Relaxed structures: C2/c Y2SiO5(20-1) on C2/c Lu2SiO5(20-1)

1 cell of Y2SiO5(20-1) on 1 of Lu2SiO5(20-1), with [010] along [010]; the film is strained by −2.1% and −2.5% in the plane and +1.4% along its normal. The learned potential PET-MAD placed the film on the substrate, for up to three pairs of terminations. DFT then relaxed up to 6 Å on each side of the interface, with the rest of the substrate held and the rest of the film rigid, and the same atoms of each slab alone.

The interface (24 Lu, 120 O, 24 Si and 24 Y atoms), relaxed in r2SCAN+rVV10:
192
Lattice="6.5639 0 0 -3.282 8.7169 0 0 0 56" pbc="T T F"
O 2.997 0.601 7.026
O 0.324 5.476 7.584
O 3.691 3.024 7.942
Lu -1.727 4.913 7.984
O -1.771 7.113 8.009
Si 2.694 1.709 8.123
Lu 0.307 7.59 8.2
O 1.18 2.218 8.545
O 2.414 8.329 8.476
Lu 5.479 1.732 9.033
O 3.083 5.723 9.032
Si 3.546 7.3 9.022
Lu 1.329 4.478 9.148
O 3.309 0.991 9.51
O -0.799 3.899 9.551
O 0.718 6.454 10.157
O -2.454 7.797 10.46
O 5.949 1.605 11.044
Lu 1.679 1.026 11.236
O 1.408 3.58 11.379
Lu -0.788 3.77 11.707
Si 0.562 6.829 11.71
O 3.778 4.668 11.833
O -0.062 8.3 11.964
O 3.245 2.142 12.37
Si 2.674 3.656 12.438
Lu -2.464 6.755 12.434
O -0.432 5.783 12.451
O 1.917 6.9 12.632
Lu 4.964 0.752 12.78
O 0.643 0.198 12.996
O -0.983 2.742 13.601
O 2.299 4.096 13.945
O 3.926 6.641 14.551
Lu 1.682 6.087 14.767
O 1.917 8.655 14.915
Lu 0.818 0.083 15.113
Si -0.608 3.183 15.108
O -0.038 4.699 15.236
O 2.813 1.014 15.251
O 0.469 2.159 15.761
O 0.038 7.191 15.777
Lu 2.464 3.09 15.9
Si 0.608 8.707 15.905
O 4.647 3.234 16.098
Lu -1.682 5.803 16.246
O 2.638 5.249 16.462
O -2.299 7.794 17.068
O 4.265 0.431 17.412
O 2.638 2.975 18.017
Lu 4.882 2.421 18.233
O 4.647 4.99 18.381
Lu 2.464 5.135 18.579
Si -2.674 8.234 18.575
O 0.038 1.033 18.703
O 0.469 6.066 18.718
O -0.038 3.526 19.243
O 2.813 7.21 19.228
Si -0.608 5.042 19.372
Lu 0.818 8.141 19.367
O -1.365 8.286 19.565
Lu 1.682 2.138 19.713
O 3.926 1.584 19.929
O 2.299 4.128 20.535
O -0.983 5.482 20.878
O 0.643 8.027 21.484
Lu -1.6 7.473 21.7
O 1.917 1.325 21.848
Lu 4.103 1.465 22.049
Si 2.672 4.568 22.042
O -0.47 2.408 22.208
O 3.255 6.079 22.171
O 3.741 3.542 22.707
O 3.312 8.584 22.708
Si 0.613 1.379 22.846
Lu -0.827 4.487 22.849
O 1.359 4.637 23.023
Lu 1.597 7.178 23.174
O -0.645 6.638 23.413
O 4.227 0.448 23.995
O 1.011 1.814 24.346
O -0.607 4.369 24.966
Lu 1.622 3.815 25.167
O 1.413 6.365 25.292
Si 3.923 0.908 25.507
Lu -0.774 6.51 25.548
O 3.305 2.401 25.669
O -2.753 7.468 25.673
O 3.307 4.921 26.138
Lu 0.892 0.826 26.323
Si 2.722 6.43 26.29
O -0.366 8.582 26.254
O 5.278 1.034 26.416
Lu 4.997 3.505 26.651
O 0.674 2.974 26.874
O -0.954 5.5 27.525
O 2.293 6.861 27.776
O 0.629 0.64 28.432
Y 4.91 0.19 28.602
O 5.143 2.669 28.778
Y 0.852 2.802 29.066
O 2.824 3.882 29.148
Si -0.682 5.917 29.058
O 0.052 7.359 29.259
O 3.158 1.346 29.605
Si 3.855 2.808 29.793
O 0.268 4.844 29.829
Y 2.282 5.934 29.852
O -2.014 6.115 29.983
Y -1.713 8.531 30.261
O 2.561 8.1 30.448
O 0.915 1.849 31.14
O 4.248 3.189 31.303
O 2.595 5.7 32.016
Y -1.694 5.239 32.181
O -1.97 7.672 32.442
Y 2.332 7.865 32.632
O 3.608 0.218 32.678
Si 0.597 2.258 32.66
O -0.123 3.706 32.862
O 0.073 6.406 33.181
O -0.378 1.182 33.395
Y 4.185 2.266 33.414
Si -0.651 7.851 33.399
O 1.924 2.437 33.597
Y 1.659 4.877 33.832
O 3.93 4.42 34.027
O 2.302 6.915 34.702
O -0.983 8.242 34.921
O 3.926 2.025 35.596
Y 1.658 1.566 35.786
O 1.918 4.012 36.023
Y 4.171 4.18 36.216
Si 2.64 7.302 36.221
O -0.393 5.224 36.275
O 0.063 0.034 36.417
O -0.099 2.709 36.791
O 3.634 6.237 36.944
Si 0.603 4.158 36.99
Y -0.926 7.284 36.997
O 1.325 7.45 37.186
Y 4.87 1.179 37.42
O 2.6 0.722 37.616
O 4.229 3.216 38.289
O 0.947 4.542 38.509
O -0.679 7.042 39.185
Y 1.592 6.582 39.375
O 4.613 0.312 39.611
Y 2.36 0.479 39.806
Si 3.891 3.604 39.809
O 0.359 1.525 39.864
O 3.183 5.05 40.004
O 3.348 7.726 40.382
O 2.898 2.538 40.533
Si 5.927 0.458 40.579
Y 0.895 3.584 40.585
O -1.358 3.754 40.775
Y -1.623 6.194 41.01
O 0.648 5.737 41.205
O -0.98 8.232 41.879
O 5.581 0.841 42.098
O 0.644 3.342 42.774
Y 4.94 2.883 42.964
O -1.364 5.328 43.2
Y 0.889 5.496 43.393
Si -0.642 8.619 43.399
O 2.889 6.541 43.452
O 3.345 1.35 43.594
O 3.146 4.04 43.863
O 0.391 7.551 44.039
Y 2.374 8.584 44.112
Si 3.871 5.465 44.163
O 1.359 0.047 44.436
Y 1.652 2.516 44.652
O -0.654 2.032 44.779
O 0.811 4.493 45.448
O 4.06 5.815 45.717
O 2.456 8.427 46.344
O 3.273 2.694 46.413
Y -1.892 7.897 46.713
Y 5.421 1.894 46.811
Si 0.296 4.993 46.89
O -0.186 6.553 46.886
O 1.109 1.514 47.264
O -0.817 3.985 47.496
O 3.464 0.514 47.848
Si 2.619 1.934 47.757
Y 3.648 4.749 47.762
O 1.533 5.181 47.921
Y 1.539 7.42 47.992
O 3.639 6.897 48.339
O 3.011 2.933 48.925

The strained slab of C2/c Y2SiO5(20-1) alone (60 O, 12 Si and 24 Y atoms), relaxed in r2SCAN+rVV10:
96
Lattice="6.5639 0 0 -3.282 8.7169 0 0 0 34.56" pbc="T T F"
O -0.263 4.792 6.77
O 0.338 0.837 7.345
Y 4.806 0.325 7.686
O 4.801 2.558 7.765
O 0.188 7.221 7.828
Y 0.354 2.979 7.94
Si -0.658 5.803 7.928
O 2.446 3.754 8.196
O -2.173 6.226 8.408
O 3.069 1.189 8.789
Si 3.565 2.747 8.797
Y 2.139 5.854 8.868
Y -1.909 8.549 8.965
O -0.013 5.048 9.277
O 2.444 8.033 9.336
O 0.714 1.878 9.993
O 4.084 3.249 10.234
O 2.634 5.719 10.896
Y -1.633 5.229 11.032
O -1.899 7.694 11.222
O 3.703 0.203 11.641
Si 0.577 2.245 11.554
Y 2.397 7.884 11.575
O -0.172 3.668 11.828
O 0.07 6.384 12.097
O -0.34 1.16 12.35
Y 4.204 2.274 12.308
Si -0.622 7.85 12.265
O 1.92 2.426 12.468
Y 1.655 4.866 12.703
O 3.927 4.409 12.898
O 2.299 6.904 13.572
O -0.986 8.23 13.792
O 3.923 2.014 14.467
Y 1.654 1.555 14.657
O 1.914 4.001 14.894
Y 4.167 4.168 15.086
O -0.396 5.213 15.145
Si 2.637 7.291 15.092
O 0.059 0.022 15.288
O -0.103 2.698 15.662
O 3.63 6.226 15.815
Si 0.6 4.146 15.86
Y -0.93 7.273 15.867
O 1.322 7.439 16.057
Y 4.867 1.168 16.291
O 2.597 0.711 16.487
O 4.225 3.205 17.16
O 0.944 4.531 17.38
O -0.682 7.031 18.056
Y 1.588 6.57 18.246
O 4.61 0.301 18.482
Y 2.356 0.468 18.677
O 0.355 1.513 18.735
Si 3.887 3.592 18.68
O 3.179 5.039 18.875
O 3.344 7.715 19.252
Si 5.923 0.447 19.45
O 2.895 2.527 19.403
Y 0.892 3.573 19.456
O -1.362 3.742 19.646
Y -1.627 6.183 19.88
O 0.645 5.726 20.076
O -0.983 8.22 20.75
O 5.578 0.83 20.969
O 0.641 3.331 21.644
Y 4.936 2.872 21.834
O -1.368 5.317 22.071
Y 0.885 5.485 22.264
O 2.886 6.53 22.323
Si -0.645 8.608 22.27
O 3.341 1.339 22.465
O 3.142 4.029 22.734
O 0.387 7.54 22.91
Si 3.868 5.454 23.033
Y 2.37 8.573 22.982
O 1.355 0.036 23.307
Y 1.648 2.505 23.523
O -0.658 2.021 23.65
O 0.808 4.481 24.318
O 4.056 5.803 24.588
O 2.452 8.416 25.215
O 3.269 2.683 25.284
Y -1.895 7.886 25.584
Y 5.418 1.883 25.681
Si 0.293 4.982 25.76
O -0.189 6.542 25.756
O 1.105 1.503 26.135
O -0.82 3.974 26.367
Si 2.616 1.922 26.628
Y 3.644 4.738 26.633
O 3.46 0.503 26.719
O 1.529 5.17 26.792
Y 1.536 7.409 26.862
O 3.636 6.886 27.21
O 3.007 2.922 27.796
